Relaxed point defects in MgHg2Te3 (Cc)

Each is one defect in a periodic cell, named by the atoms that it adds and removes. Nearby atoms may have rearranged, and its site needn't be the most stable one. Unless it was free, the lattice is the bulk crystal's, which may come from another functional.

Mg in place of one Te atom (Hg16Mg9Te23, charge +1, atomic moments summing to 0.5 μB), relaxed in r2SCAN+rVV10:
48
Lattice="-6.6553 -6.8823 7.5117 -6.6553 6.8823 7.5117 -9.2506 -6.8823 -7.5108" pbc="T T T"
Mg -10.702 -7.995 -3.807
Hg -6.903 -5.409 -3.734
Te -11.729 -5.539 -2.911
Mg -9.095 -5.617 -2
Hg -12.136 -1.095 -0.234
Mg -11.988 -5.705 -0.148
Hg -11.99 -10.282 -0.013
Hg -3.965 -1.132 -0.008
Hg -15.948 -3.433 0.193
Hg -7.949 -3.26 0.612
Te -9.283 -5.737 0.818
Te -13.259 -7.936 0.909
Te -13.217 -3.452 0.938
Te -5.234 -3.479 0.925
Te -9.384 -0.956 0.895
Te -1.307 -1.027 0.918
Hg -5.513 1.254 3.64
Mg -13.385 -7.952 3.675
Hg -13.112 -3.73 3.737
Mg -9.313 -0.99 3.683
Hg -15.466 -9.867 3.845
Hg -17.577 -5.843 3.807
Hg -5.406 -3.429 3.829
Hg -9.183 3.373 3.791
Hg -9.397 -5.784 4.184
Te -18.391 -8.373 4.565
Te -10.76 -8.153 4.639
Te -6.612 -5.859 4.623
Te -14.667 -1.267 4.614
Te -10.769 1.183 4.633
Te -14.731 -5.773 4.698
Te -18.615 -3.391 4.667
Te -10.521 -3.303 4.727
Te -6.685 -1.073 4.664
Te -6.577 3.56 4.786
Mg -14.517 -5.699 7.45
Mg -6.647 -5.656 7.399
Mg -10.613 1.144 7.385
Hg -14.556 -1.342 7.481
Hg -6.74 -1.212 7.519
Hg -10.431 -3.319 7.63
Te -19.965 -5.697 8.433
Te -11.897 -5.652 8.368
Te -11.924 -1.067 8.439
Te -8.05 1.133 8.442
Te -15.955 -3.531 8.458
Te -7.84 -3.496 8.646
Mg -11.782 -1.191 11.213

Mg in place of one Te atom (Hg16Mg9Te23, charge -1, atomic moments summing to 0.6 μB), relaxed in r2SCAN+rVV10:
48
Lattice="-6.6553 -6.8823 7.5117 -6.6553 6.8823 7.5117 -9.2506 -6.8823 -7.5108" pbc="T T T"
Mg -10.522 -8.08 -3.87
Te -11.795 -5.786 -2.885
Te -7.824 -3.468 -2.941
Mg -11.774 -5.755 -0.129
Hg -8.037 -3.367 -0.125
Mg -15.131 -12.626 -0.001
Hg -3.842 -1.093 -0.015
Hg -13.238 -0.966 0.338
Hg -13.25 -10.514 0.36
Te -5.327 -3.35 0.908
Te -9.511 -0.993 0.902
Te -1.111 -0.933 0.865
Te -13.337 -7.729 0.999
Te -9.222 -5.707 0.992
Te -13.315 -3.742 0.981
Hg -13.117 1.13 3.209
Hg -17.195 -10.24 3.681
Mg -9.224 -1.118 3.673
Hg -9.212 3.366 3.706
Mg -13.258 -7.966 3.76
Hg -13.365 -3.539 3.829
Hg -5.166 -3.431 3.757
Hg -17.439 -5.731 3.932
Hg -9.207 -5.709 3.927
Hg -5.29 1.153 3.87
Te -10.584 -8.058 4.649
Te -10.587 -3.372 4.649
Te -14.547 -1.087 4.585
Te -6.469 -5.781 4.728
Te -6.647 -1.17 4.711
Te -10.554 1.082 4.74
Te -6.587 3.505 4.734
Te -18.597 -8.121 4.833
Te -14.653 -5.824 4.83
Te -18.498 -3.31 4.864
Hg -14.736 -1.184 7.411
Hg -10.472 -3.465 7.49
Mg -10.82 1.151 7.515
Mg -14.542 -5.732 7.609
Hg -6.813 -1.085 7.592
Hg -6.788 3.385 7.625
Mg -18.194 -5.738 8.335
Te -16.17 -3.583 8.387
Te -7.756 -3.648 8.358
Te -12.004 -1.224 8.408
Te -11.893 -5.712 8.489
Te -8.215 1.152 8.541
Mg -11.865 -1.168 11.192

Mg in place of one Te atom (Hg16Mg9Te23, charge -3, atomic moments summing to 0.4 μB), relaxed in r2SCAN+rVV10:
48
Lattice="-6.6553 -6.8823 7.5117 -6.6553 6.8823 7.5117 -9.2506 -6.8823 -7.5108" pbc="T T T"
Hg -7.686 -5.701 -4.942
Mg -10.389 -8.004 -3.837
Te -11.77 -5.776 -2.812
Te -7.722 -3.488 -2.764
Mg -15.423 -12.623 -0.039
Hg -13.105 -10.947 0.05
Mg -11.935 -5.763 -0.008
Hg -8.08 -3.304 -0.001
Hg -3.924 -1.193 0.038
Hg -13.062 -0.516 0.075
Hg -15.832 -8.013 0.173
Hg -15.823 -3.455 0.164
Te -9.3 -5.724 0.946
Te -13.13 -3.477 0.939
Te -1.213 -1.004 0.869
Te -13.149 -8.001 0.996
Te -5.323 -3.481 0.954
Te -9.45 -0.987 1.021
Mg -11.443 1.144 1.772
Hg -17.033 -10.274 3.751
Mg -13.252 -8.02 3.763
Hg -17.356 -5.734 3.821
Hg -9.266 -5.702 3.817
Hg -13.396 -3.468 3.754
Hg -5.071 -3.472 3.816
Mg -9.146 -1.124 3.782
Hg -5.239 1.143 3.818
Hg -9.151 3.357 3.79
Te -10.663 1.07 4.625
Te -10.579 -8.065 4.682
Te -6.527 -5.791 4.675
Te -10.591 -3.365 4.673
Te -14.459 -1.052 4.726
Te -6.508 3.515 4.743
Te -18.489 -8.109 4.767
Te -14.585 -5.812 4.791
Te -18.354 -3.299 4.764
Te -6.55 -1.191 4.752
Mg -10.705 1.144 7.427
Hg -10.531 -3.378 7.526
Hg -14.768 -1.269 7.494
Mg -14.587 -5.724 7.591
Te -7.848 -3.585 8.377
Te -8.078 1.153 8.425
Te -11.925 -5.712 8.454
Te -16.158 -3.586 8.466
Te -11.986 -1.11 8.456
Mg -11.791 -1.14 11.221

Hg in place of one Te atom (Hg17Mg8Te23, charge -2), relaxed in r2SCAN+rVV10:
48
Lattice="-6.6553 -6.8823 7.5117 -6.6553 6.8823 7.5117 -9.2506 -6.8823 -7.5108" pbc="T T T"
Mg -10.542 -7.982 -3.761
Te -11.593 -5.514 -3.023
Hg -7.946 -4.974 -2.261
Hg -7.731 -2.036 -1.896
Mg -11.862 -5.661 -0.294
Hg -12.238 -1.002 -0.292
Hg -15.877 -3.467 0.015
Hg -4.08 -1.233 0.047
Hg -8.12 -3.529 0.544
Te -13.215 -7.923 0.604
Te -13.182 -3.494 0.863
Te -1.336 -1.141 0.918
Te -5.3 -3.602 1.007
Te -9.457 -1.067 1.048
Te -9.399 -5.943 1.063
Hg -15.087 -10.068 2.908
Mg -13.144 -7.87 3.344
Hg -17.415 -5.902 3.818
Hg -13.484 -3.404 3.76
Mg -9.347 -1.022 3.826
Hg -9.287 3.132 3.795
Hg -5.32 -3.526 3.89
Hg -5.048 1.162 3.897
Hg -9.373 -5.846 3.966
Te -18.305 -8.429 4.547
Te -6.562 -5.96 4.633
Te -10.629 -3.412 4.572
Te -6.636 -1.115 4.569
Te -14.534 -0.977 4.604
Te -6.59 3.449 4.647
Te -10.69 -8.231 4.663
Te -14.557 -5.825 4.651
Te -18.486 -3.431 4.664
Te -10.935 1.078 4.661
Mg -6.592 -5.785 7.403
Hg -10.708 -3.46 7.39
Hg -14.687 -1.327 7.397
Hg -6.817 -1.272 7.409
Mg -10.605 1.076 7.386
Mg -14.573 -5.889 7.467
Hg -18.719 -3.626 7.52
Te -15.946 -3.631 8.417
Te -8.018 -3.604 8.368
Te -11.971 -1.139 8.432
Te -8.012 1.107 8.418
Te -11.983 -5.766 8.461
Te -20.014 -5.798 8.659
Mg -11.717 -1.272 11.21

Hg in place of one Te atom (Hg17Mg8Te23, charge -4), relaxed in r2SCAN+rVV10:
48
Lattice="-6.6553 -6.8823 7.5117 -6.6553 6.8823 7.5117 -9.2506 -6.8823 -7.5108" pbc="T T T"
Hg -9.068 -4.682 -3.959
Hg -6.103 -3.917 -3.975
Mg -10.521 -7.848 -3.633
Te -11.944 -5.595 -2.809
Hg -8.562 -2.19 -2.22
Hg -7.37 -4.773 -1.337
Hg -11.955 -1.169 -0.147
Mg -11.96 -5.702 -0.043
Hg -12.087 -10.451 0.063
Hg -15.897 -3.429 0.121
Hg -4.071 -1.225 0.277
Te -13.31 -7.964 0.85
Te -5.429 -3.557 0.944
Te -9.258 -1.362 0.888
Te -9.382 -5.599 1.001
Te -13.257 -3.487 1.069
Te -1.316 -1.064 1.056
Mg -13.138 -8.08 3.634
Mg -9.293 -1.23 3.64
Hg -5.156 -3.537 3.728
Hg -9.397 -5.682 3.802
Hg -17.461 -5.927 3.915
Hg -5.377 1.078 3.941
Hg -9.384 3.349 3.937
Hg -13.724 -3.351 4.037
Te -18.497 -8.427 4.555
Te -14.606 -5.908 4.737
Te -6.607 -5.825 4.703
Te -18.407 -3.37 4.727
Te -10.771 -3.369 4.664
Te -6.697 -1.299 4.681
Te -14.533 -0.812 4.747
Te -10.569 0.931 4.764
Te -6.652 3.499 4.754
Te -10.61 -8.002 4.852
Mg -6.655 -5.69 7.472
Hg -10.691 -3.353 7.493
Hg -6.849 -1.294 7.54
Mg -10.639 1.125 7.53
Mg -14.693 -5.912 7.568
Hg -14.98 -1.152 7.563
Te -19.979 -5.896 8.507
Te -12.062 -5.707 8.516
Te -15.995 -3.6 8.528
Te -8.094 -3.564 8.547
Te -12.105 -1.084 8.496
Te -8.028 1.117 8.511
Mg -11.886 -1.183 11.274

Hg in place of one Te atom (Hg17Mg8Te23, charge -1, atomic moments summing to 0.6 μB), relaxed in r2SCAN+rVV10:
48
Lattice="-6.6553 -6.8823 7.5117 -6.6553 6.8823 7.5117 -9.2506 -6.8823 -7.5108" pbc="T T T"
Hg -9.353 -4.274 -4.261
Mg -10.541 -8.023 -3.716
Te -11.77 -5.653 -2.91
Hg -7.351 -5.056 -2.415
Mg -11.888 -5.752 -0.152
Hg -12.11 -1.021 -0.204
Mg -15.755 -12.693 -0.145
Hg -7.874 -3.56 0.042
Hg -15.85 -3.439 0.072
Hg -3.959 -1.163 0.084
Te -13.202 -8.011 0.854
Te -13.152 -3.497 0.89
Te -9.29 -1.192 0.882
Te -9.322 -5.837 0.965
Te -5.195 -3.538 0.977
Te -1.263 -1.092 0.972
Te -13.323 1.053 1.183
Mg -13.08 -7.605 3.568
Mg -9.358 -1.048 3.683
Hg -17.515 -5.858 3.843
Hg -9.293 -5.791 3.834
Hg -13.274 -3.363 3.752
Hg -5.23 1.181 3.835
Hg -9.318 3.243 3.805
Hg -5.377 -3.446 3.853
Te -18.368 -8.404 4.569
Te -6.532 -5.919 4.605
Te -10.534 -3.398 4.647
Te -14.538 -1.051 4.639
Te -6.706 -1.093 4.642
Te -10.887 1.096 4.645
Te -10.625 -8.119 4.715
Te -14.647 -5.625 4.672
Te -18.568 -3.402 4.719
Te -6.622 3.488 4.701
Hg -15.052 -8.913 4.948
Hg -14.718 -1.309 7.435
Mg -10.569 1.091 7.387
Mg -14.575 -5.828 7.463
Hg -10.708 -3.41 7.492
Hg -6.682 -1.139 7.515
Hg -18.697 -3.659 7.568
Te -7.923 -3.564 8.241
Te -11.972 -1.094 8.437
Te -11.97 -5.738 8.452
Te -15.948 -3.61 8.46
Te -8.009 1.148 8.463
Mg -11.766 -1.265 11.204

Hg in place of one Te atom (Hg17Mg8Te23, charge -3, atomic moments summing to 0.6 μB), relaxed in r2SCAN+rVV10:
48
Lattice="-6.6553 -6.8823 7.5117 -6.6553 6.8823 7.5117 -9.2506 -6.8823 -7.5108" pbc="T T T"
Hg -6.192 -3.9 -3.936
Hg -9.217 -4.607 -3.789
Mg -10.554 -7.926 -3.642
Te -11.957 -5.651 -2.823
Hg -7.595 -4.646 -1.296
Mg -11.931 -5.665 -0.054
Hg -11.927 -1.145 -0.052
Hg -12.102 -10.464 0.011
Hg -15.866 -3.444 0.124
Hg -4.074 -1.276 0.16
Te -5.468 -3.615 0.812
Te -13.244 -7.951 0.852
Te -9.227 -1.38 0.903
Te -9.341 -5.63 0.989
Te -1.344 -1.111 1.036
Te -13.231 -3.474 1.092
Mg -13.134 -8.047 3.64
Hg -5.251 -3.519 3.644
Mg -9.303 -1.201 3.661
Hg -9.34 -5.627 3.825
Hg -17.425 -5.931 3.893
Hg -5.414 1.09 3.893
Hg -9.394 3.328 3.917
Hg -13.613 -3.302 4.063
Te -18.526 -8.383 4.624
Te -14.585 -5.838 4.736
Te -6.586 -5.83 4.688
Te -18.493 -3.413 4.668
Te -6.699 -1.29 4.694
Te -14.56 -0.791 4.72
Te -10.639 0.95 4.745
Te -10.575 -7.984 4.776
Te -10.69 -3.365 4.771
Te -6.66 3.487 4.752
Hg -15.326 -8.914 5.227
Mg -6.631 -5.773 7.459
Hg -14.949 -1.2 7.525
Mg -10.596 1.074 7.509
Mg -14.695 -5.904 7.568
Hg -10.629 -3.422 7.642
Hg -6.749 -1.294 7.571
Te -12.041 -5.766 8.5
Te -16.011 -3.606 8.506
Te -12.071 -1.121 8.483
Te -7.998 1.092 8.5
Te -19.992 -5.862 8.565
Te -7.946 -3.603 8.611
Mg -11.894 -1.204 11.258

One Hg vacancy (Hg31Mg16Te48, charge -2), relaxed in r2SCAN+rVV10:
95
Lattice="-15.906 0 0.0009 2.6789 13.7645 -7.5115 2.6789 -13.7645 -7.5115" pbc="T T T"
Te -3.913 -1.116 -14.065
Te 4.056 -1.108 -14.053
Te -7.919 1.161 -14.104
Te 0.008 1.156 -14.09
Hg 3.969 -5.738 -11.498
Hg -3.93 -5.738 -11.286
Hg -7.945 -3.51 -11.301
Hg 0.072 -3.432 -11.251
Mg -3.956 -1.146 -11.287
Mg 3.995 -1.136 -11.269
Hg -7.955 1.186 -11.261
Mg -7.943 5.731 -11.265
Mg 0.144 5.729 -11.252
Hg 0.081 1.181 -11.236
Hg -3.899 3.44 -11.242
Hg 3.922 3.622 -11.2
Te 2.688 -8.059 -10.383
Te -5.313 -8.036 -10.35
Te -9.27 -1.168 -10.363
Te -1.328 -1.143 -10.355
Te -9.275 -5.798 -10.315
Te -1.261 -5.771 -10.304
Te -5.261 -3.413 -10.344
Te 2.74 -3.439 -10.332
Te -5.259 1.11 -10.318
Te 2.739 1.129 -10.287
Te -9.252 3.482 -10.303
Te -1.252 3.49 -10.302
Te -5.304 5.733 -10.35
Te -9.268 7.969 -10.287
Te -1.253 7.97 -10.284
Te 2.603 5.732 -9.994
Hg 2.684 -8.02 -7.574
Mg -9.271 -5.735 -7.552
Mg -5.293 -12.621 -7.528
Mg 2.68 -12.612 -7.517
Hg -9.25 -10.292 -7.544
Hg -1.26 -10.319 -7.49
Hg -5.267 -8.027 -7.513
Mg -1.294 -5.737 -7.523
Hg -13.206 -3.427 -7.491
Hg -5.274 -3.427 -7.51
Hg -9.285 -1.096 -7.526
Hg -1.291 -1.145 -7.513
Mg -5.291 1.151 -7.54
Mg 2.623 1.246 -7.489
Hg -5.208 5.736 -7.5
Mg -9.324 7.935 -7.478
Mg -1.187 8.015 -7.474
Hg -5.257 10.318 -7.505
Hg -9.281 12.583 -7.517
Hg -1.294 12.625 -7.508
Hg -1.074 3.39 -7.415
Hg -9.305 3.703 -7.421
Hg 2.51 10.203 -7.433
Te 1.571 3.679 -6.705
Te 1.467 7.754 -6.735
Te -6.584 -10.352 -6.572
Te -6.649 -5.727 -6.595
Te 1.327 -5.728 -6.569
Te -10.534 -3.46 -6.567
Te -2.605 -3.472 -6.563
Te -6.596 -1.1 -6.551
Te 1.383 -1.081 -6.553
Te -10.603 1.217 -6.632
Te -2.658 1.171 -6.606
Te -6.591 3.419 -6.595
Te -2.555 5.747 -6.553
Te -10.856 5.827 -6.613
Te -6.653 8.024 -6.61
Te -10.607 10.278 -6.614
Te -2.582 10.272 -6.578
Te 1.4 -10.341 -6.536
Te -10.561 -7.977 -6.535
Te -2.598 -7.989 -6.531
Hg 1.339 3.38 -3.964
Mg -10.597 5.76 -3.882
Hg -6.58 -5.742 -3.753
Mg -6.636 -1.141 -3.772
Mg 1.322 -1.149 -3.77
Hg -2.621 1.123 -3.766
Hg -10.613 1.179 -3.809
Hg -6.605 3.43 -3.76
Mg -2.62 5.739 -3.775
Hg 1.211 -5.919 -3.722
Hg -10.628 -3.503 -3.724
Hg -2.575 -3.475 -3.704
Te -7.928 -3.416 -2.831
Te 0.08 -3.428 -2.796
Te -4.01 -1.171 -2.839
Te -11.947 -1.144 -2.848
Te -7.938 1.107 -2.792
Te 0.046 1.122 -2.787
Te -11.91 3.496 -2.847
Te -3.934 3.464 -2.819
